Relaxed structures from a DFT study of SiHCl2 adsorbed on Si-terminated C54-TiSi2(111) precovered with 8.8 Br per nm²

They can include metastable forms and reference structures, such as a clean host or a free molecule. Learned potentials proposed many of the starting structures, and made any amorphous part.

A slab (Br12Cl2HSi49Ti24), relaxed in rev-vdW-DF2 with the first 30 atoms held:
88
Lattice="11.8869 0 0 -3.2621 11.4608 0 0 0 25" pbc="T T F"
Si 0.07 2.651 6
Si 6.014 2.651 6
Si 2.945 6.471 6
Si 8.889 6.471 6
Si -0.123 10.292 6
Si 5.82 10.292 6
Si 3.042 1.896 6.934
Si 8.986 1.896 6.934
Si -0.026 5.716 6.934
Si 5.917 5.716 6.934
Si 2.849 9.536 6.934
Si 8.792 9.536 6.934
Ti 5.072 0.384 7.256
Ti 11.016 0.384 7.256
Ti 2.004 4.204 7.256
Ti 7.947 4.204 7.256
Ti -1.065 8.024 7.256
Ti 4.879 8.024 7.256
Ti -0.968 3.448 8.19
Ti 4.975 3.448 8.19
Ti 1.907 7.269 8.19
Ti 7.85 7.269 8.19
Ti -1.162 11.089 8.19
Ti 4.782 11.089 8.19
Si 1.062 1.936 8.512
Si 7.005 1.936 8.512
Si 3.937 5.757 8.512
Si 9.88 5.757 8.512
Si 0.868 9.577 8.512
Si 6.812 9.577 8.512
Si 3.998 1.238 9.431
Si 0.899 5.07 9.408
Si 6.833 5.055 9.413
Si -2.15 8.823 9.436
Si 3.787 8.842 9.431
Si 9.874 1.214 9.473
Si 2.911 3.482 9.706
Si 8.817 3.519 9.661
Si 5.765 7.296 9.698
Si 2.722 11.105 9.718
Si 8.588 11.123 9.7
Si -0.122 7.317 9.775
Si 5.928 2.689 10.527
Si 0.07 2.841 10.463
Si 2.758 6.415 10.45
Si 8.824 6.51 10.584
Si 5.7 10.307 10.689
Si -0.06 10.395 10.744
Ti 1.997 1.219 11.008
Ti -1.024 5.048 11.061
Ti 4.881 4.965 11.098
Ti 1.831 8.732 11.146
Ti 7.764 8.77 11.111
Ti 7.915 1.183 11.259
Si -2.164 10.403 11.83
Ti 5.01 0.493 11.925
Ti 1.841 4.218 11.934
Ti 7.928 4.236 11.911
Ti -1.223 7.99 11.944
Si 9.992 2.736 11.969
Ti 4.765 7.94 11.98
Si 6.82 6.456 12.056
Si 3.682 10.253 12.142
Ti 10.854 0.294 12.156
Si 3.864 2.74 12.266
Si 2.792 6.566 12.707
Si 0.388 2.372 12.894
Si 0.423 6.222 12.935
Si 6.148 2.793 13.028
Si 8.913 6.608 13.194
Si 1.196 9.298 13.54
Br 7.368 9.61 13.671
Br 8.762 0.738 13.847
Br 9.371 3.881 14.116
Si 4.931 9.642 14.3
Br 4.467 0.125 14.401
Br 2.94 3.674 14.374
Br -1.07 9.13 14.379
Br 5.254 7.207 14.597
Br 0.313 1.121 14.87
Br 0.237 5.767 15.195
Br 6.207 3.042 15.344
Br 8.559 6.8 15.503
Br 2.237 8.586 15.51
Si 5.085 9.952 16.66
Cl 7.067 10.251 17.142
Cl 7.263 0.127 17.249
H 4.622 8.746 17.39

A slab (Br12Cl2HSi49Ti24), relaxed in rev-vdW-DF2 with the first 30 atoms held:
88
Lattice="11.8869 0 0 -3.2621 11.4608 0 0 0 25" pbc="T T F"
Si 0.07 2.651 6
Si 6.014 2.651 6
Si 2.945 6.471 6
Si 8.889 6.471 6
Si -0.123 10.292 6
Si 5.82 10.292 6
Si 3.042 1.896 6.934
Si 8.986 1.896 6.934
Si -0.026 5.716 6.934
Si 5.917 5.716 6.934
Si 2.849 9.536 6.934
Si 8.792 9.536 6.934
Ti 5.072 0.384 7.256
Ti 11.016 0.384 7.256
Ti 2.004 4.204 7.256
Ti 7.947 4.204 7.256
Ti -1.065 8.024 7.256
Ti 4.879 8.024 7.256
Ti -0.968 3.448 8.19
Ti 4.975 3.448 8.19
Ti 1.907 7.269 8.19
Ti 7.85 7.269 8.19
Ti -1.162 11.089 8.19
Ti 4.782 11.089 8.19
Si 1.062 1.936 8.512
Si 7.005 1.936 8.512
Si 3.937 5.757 8.512
Si 9.88 5.757 8.512
Si 0.868 9.577 8.512
Si 6.812 9.577 8.512
Si 9.958 1.223 9.419
Si 6.877 5.036 9.422
Si -2.169 8.828 9.45
Si 3.994 1.225 9.477
Si 0.966 4.975 9.469
Si 3.765 8.847 9.464
Si 8.842 3.459 9.691
Si -0.191 7.252 9.684
Si 5.789 7.29 9.694
Si 2.681 11.119 9.669
Si 8.662 11.091 9.711
Si 2.996 3.445 9.819
Si 5.787 10.386 10.514
Si 2.833 6.494 10.637
Si -0.222 10.29 10.552
Si 0.054 2.715 10.651
Si 5.916 2.671 10.656
Si 8.796 6.508 10.66
Ti 7.976 1.166 11.004
Ti -1.121 4.901 10.996
Ti 4.894 5.084 11.025
Ti 1.978 1.087 11.115
Ti 7.72 8.823 11.088
Ti 1.813 8.813 11.216
Ti 4.93 0.406 11.889
Ti 7.843 4.218 11.916
Ti -1.193 7.983 11.928
Ti 4.699 8.037 11.889
Ti 10.956 0.264 11.994
Si 9.912 2.518 12.02
Ti 1.972 4.116 12.019
Si 0.731 6.381 12.019
Si 3.787 10.431 12.018
Si 6.796 6.552 12.129
Si -2.169 10.267 12.28
Si 4.883 3.23 12.698
Si 0.45 2.26 13.132
Si 0.125 10.09 13.123
Si 6 10.06 13.059
Si 3.191 1.8 13.274
Si 8.637 7.284 13.323
Si 4.338 5.703 13.395
Br 9.889 4.448 13.554
Br 2.815 8.149 13.651
Br 6.333 0.133 14.06
Br 6.811 3.326 14.181
Br -0.245 7.034 14.188
Br 2.318 4.95 14.446
Br 8.743 10.892 14.447
Br 5.708 9.668 15.315
Br 5.274 6.116 15.398
Br 0.242 9.996 15.438
Br 3.282 1.903 15.547
Si -0.158 2.289 15.552
Br 8.554 7.324 15.591
Cl 9.72 1.74 15.651
H 0.55 1.422 16.516
Cl -0.111 4.171 16.459

A slab (Br12Cl2HSi49Ti24), relaxed in rev-vdW-DF2 with the first 30 atoms held:
88
Lattice="11.8869 0 0 -3.2621 11.4608 0 0 0 25" pbc="T T F"
Si 0.07 2.651 6
Si 6.014 2.651 6
Si 2.945 6.471 6
Si 8.889 6.471 6
Si -0.123 10.292 6
Si 5.82 10.292 6
Si 3.042 1.896 6.934
Si 8.986 1.896 6.934
Si -0.026 5.716 6.934
Si 5.917 5.716 6.934
Si 2.849 9.536 6.934
Si 8.792 9.536 6.934
Ti 5.072 0.384 7.256
Ti 11.016 0.384 7.256
Ti 2.004 4.204 7.256
Ti 7.947 4.204 7.256
Ti -1.065 8.024 7.256
Ti 4.879 8.024 7.256
Ti -0.968 3.448 8.19
Ti 4.975 3.448 8.19
Ti 1.907 7.269 8.19
Ti 7.85 7.269 8.19
Ti -1.162 11.089 8.19
Ti 4.782 11.089 8.19
Si 1.062 1.936 8.512
Si 7.005 1.936 8.512
Si 3.937 5.757 8.512
Si 9.88 5.757 8.512
Si 0.868 9.577 8.512
Si 6.812 9.577 8.512
Si 9.937 1.229 9.376
Si 6.875 5.017 9.418
Si 4.005 1.24 9.464
Si 0.939 4.981 9.476
Si -2.172 8.86 9.452
Si 3.779 8.86 9.464
Si 8.847 3.46 9.686
Si -0.182 7.285 9.696
Si 5.783 7.282 9.693
Si 2.688 11.119 9.671
Si 8.646 11.124 9.703
Si 2.977 3.468 9.806
Si 5.81 10.371 10.53
Si 5.885 2.641 10.638
Si -0.027 2.661 10.627
Si 8.778 6.514 10.595
Si -0.183 10.333 10.569
Si 2.844 6.498 10.66
Ti 2.002 1.15 11.045
Ti 8 1.17 10.975
Ti 4.909 5.091 11.032
Ti -1.13 4.895 11.113
Ti 1.843 8.831 11.22
Ti 7.784 8.826 11.207
Ti 4.954 0.415 11.902
Ti 7.779 4.171 11.88
Ti -1.164 8.049 11.932
Ti 4.712 8.055 11.904
Ti 10.944 0.339 12.001
Ti 1.869 4.042 12.001
Si 0.758 6.41 12.025
Si 3.822 10.467 12.046
Si 9.832 2.575 12.098
Si 6.806 6.56 12.135
Si -2.123 10.371 12.191
Si 4.939 3.245 12.723
Si 6.058 10.069 13.079
Si 3.188 1.871 13.24
Si 0.101 10.207 13.182
Si -0.03 2.868 13.291
Si 4.359 5.681 13.404
Br 9.507 5.241 13.477
Si 8.536 7.588 13.478
Br 2.87 8.194 13.668
Br 6.304 0.118 14.103
Br 6.83 3.32 14.193
Br -0.12 7.183 14.177
Br 0.118 0.024 14.387
Br 2.372 4.977 14.455
Br 5.387 6.236 15.346
Br 5.779 9.877 15.354
Br 3.19 1.931 15.514
Br 0.156 10.077 15.495
Si -0.523 2.837 15.699
Br 8.633 7.831 15.701
Cl 9.442 2.093 15.949
H 0.372 2.039 16.572
Cl -0.513 4.729 16.572

A slab (Br12Cl2HSi49Ti24), relaxed in rev-vdW-DF2 with the first 30 atoms held:
88
Lattice="11.8869 0 0 -3.2621 11.4608 0 0 0 25" pbc="T T F"
Si 0.07 2.651 6
Si 6.014 2.651 6
Si 2.945 6.471 6
Si 8.889 6.471 6
Si -0.123 10.292 6
Si 5.82 10.292 6
Si 3.042 1.896 6.934
Si 8.986 1.896 6.934
Si -0.026 5.716 6.934
Si 5.917 5.716 6.934
Si 2.849 9.536 6.934
Si 8.792 9.536 6.934
Ti 5.072 0.384 7.256
Ti 11.016 0.384 7.256
Ti 2.004 4.204 7.256
Ti 7.947 4.204 7.256
Ti -1.065 8.024 7.256
Ti 4.879 8.024 7.256
Ti -0.968 3.448 8.19
Ti 4.975 3.448 8.19
Ti 1.907 7.269 8.19
Ti 7.85 7.269 8.19
Ti -1.162 11.089 8.19
Ti 4.782 11.089 8.19
Si 1.062 1.936 8.512
Si 7.005 1.936 8.512
Si 3.937 5.757 8.512
Si 9.88 5.757 8.512
Si 0.868 9.577 8.512
Si 6.812 9.577 8.512
Si 3.991 1.256 9.403
Si 6.847 5.041 9.427
Si 0.893 5.051 9.44
Si -2.145 8.834 9.434
Si 3.829 8.843 9.442
Si 9.892 1.186 9.479
Si 2.906 3.513 9.703
Si 8.818 3.5 9.687
Si -0.133 7.303 9.694
Si 5.83 7.286 9.726
Si 2.691 11.097 9.673
Si 8.615 11.119 9.707
Si 5.942 2.698 10.563
Si 0.004 2.753 10.585
Si 2.846 6.487 10.558
Si 8.777 6.498 10.561
Si 5.748 10.235 10.645
Si -0.09 10.419 10.726
Ti 2.013 1.252 11.033
Ti 1.808 8.781 10.993
Ti 7.894 1.12 11.146
Ti 4.915 4.991 11.128
Ti -1.032 5.042 11.223
Ti 7.827 8.781 11.198
Ti 5.021 0.454 11.904
Ti 4.721 7.921 11.903
Ti -1.127 8.052 11.872
Si -2.134 10.45 11.908
Ti 10.776 0.276 12.02
Si 9.871 2.688 12.012
Ti 1.868 4.153 12.024
Ti 7.863 4.206 11.98
Si 3.74 10.222 12.009
Si 3.923 2.692 12.067
Si 0.954 6.615 12.14
Si 6.799 6.526 12.275
Si 3.201 6.247 13.032
Si 6.036 2.769 13.135
Si 9.109 6.408 13.055
Si 0.603 1.728 13.222
Si 1.36 9.082 13.455
Br 8.624 0.369 13.594
Br -0.108 4.226 13.68
Br 7.616 9.596 13.803
Br -0.965 9.299 14.196
Br 8.788 3.471 14.292
Si 5.304 8.343 14.364
Br 1.695 11.291 14.377
Br 3.03 4.472 14.601
Br 1.242 1.355 15.373
Br 9.452 6.551 15.361
Br 1.952 7.975 15.428
Br 5.821 2.745 15.466
Br 5.952 6.457 15.533
Si 5.142 9.376 16.544
Cl 4.215 11.208 16.795
Cl 7.083 9.628 17.229
H 4.459 8.429 17.462

A slab (Br12Si48Ti24), relaxed in rev-vdW-DF2 with the first 30 atoms held:
84
Lattice="11.8869 0 0 -3.2621 11.4608 0 0 0 25" pbc="T T F"
Si 0.07 2.651 6
Si 6.014 2.651 6
Si 2.945 6.471 6
Si 8.889 6.471 6
Si -0.123 10.292 6
Si 5.82 10.292 6
Si 3.042 1.896 6.934
Si 8.986 1.896 6.934
Si -0.026 5.716 6.934
Si 5.917 5.716 6.934
Si 2.849 9.536 6.934
Si 8.792 9.536 6.934
Ti 5.072 0.384 7.256
Ti 11.016 0.384 7.256
Ti 2.004 4.204 7.256
Ti 7.947 4.204 7.256
Ti -1.065 8.024 7.256
Ti 4.879 8.024 7.256
Ti -0.968 3.448 8.19
Ti 4.975 3.448 8.19
Ti 1.907 7.269 8.19
Ti 7.85 7.269 8.19
Ti -1.162 11.089 8.19
Ti 4.782 11.089 8.19
Si 1.062 1.936 8.512
Si 7.005 1.936 8.512
Si 3.937 5.757 8.512
Si 9.88 5.757 8.512
Si 0.868 9.577 8.512
Si 6.812 9.577 8.512
Si 4.006 1.227 9.431
Si 0.888 5.059 9.393
Si 6.813 5.062 9.408
Si -2.148 8.815 9.422
Si 9.876 1.227 9.473
Si 3.783 8.844 9.463
Si 8.81 3.527 9.647
Si 2.914 3.471 9.702
Si 5.756 7.304 9.738
Si 2.741 11.113 9.729
Si 8.575 11.136 9.678
Si -0.13 7.32 9.758
Si 2.696 6.38 10.405
Si 5.935 2.698 10.542
Si 0.089 2.844 10.465
Si 8.828 6.488 10.594
Si 5.67 10.329 10.652
Si -0.048 10.38 10.754
Ti 2.009 1.209 11.005
Ti 4.864 4.969 11.091
Ti -0.995 5.062 11.076
Ti 7.749 8.756 11.053
Ti 1.813 8.688 11.177
Ti 7.914 1.183 11.274
Si -2.184 10.37 11.772
Ti 5.015 0.48 11.922
Si 10.001 2.739 11.937
Ti 7.917 4.201 11.898
Ti -1.238 7.969 11.93
Ti 1.871 4.19 11.959
Ti 10.852 0.289 12.125
Si 6.839 6.405 12.057
Ti 4.96 8.074 12.129
Si 3.913 2.746 12.261
Si 3.667 10.234 12.255
Si 2.96 6.532 12.636
Si 0.374 2.363 12.886
Si 0.558 6.301 12.857
Si 6.195 2.719 13.071
Si 8.934 6.55 13.223
Si 1.065 9.339 13.494
Br 7.139 9.5 13.49
Br 8.826 0.796 13.757
Br 9.375 3.951 14.11
Br 4.266 0.139 14.358
Br 2.978 3.619 14.398
Br -1.165 9.079 14.364
Br 5.106 7.266 14.699
Si 4.463 9.653 14.664
Br 0.292 0.91 14.757
Br 0.306 5.836 15.121
Br 6.283 2.77 15.398
Br 8.468 6.816 15.504
Br 2.141 8.69 15.543
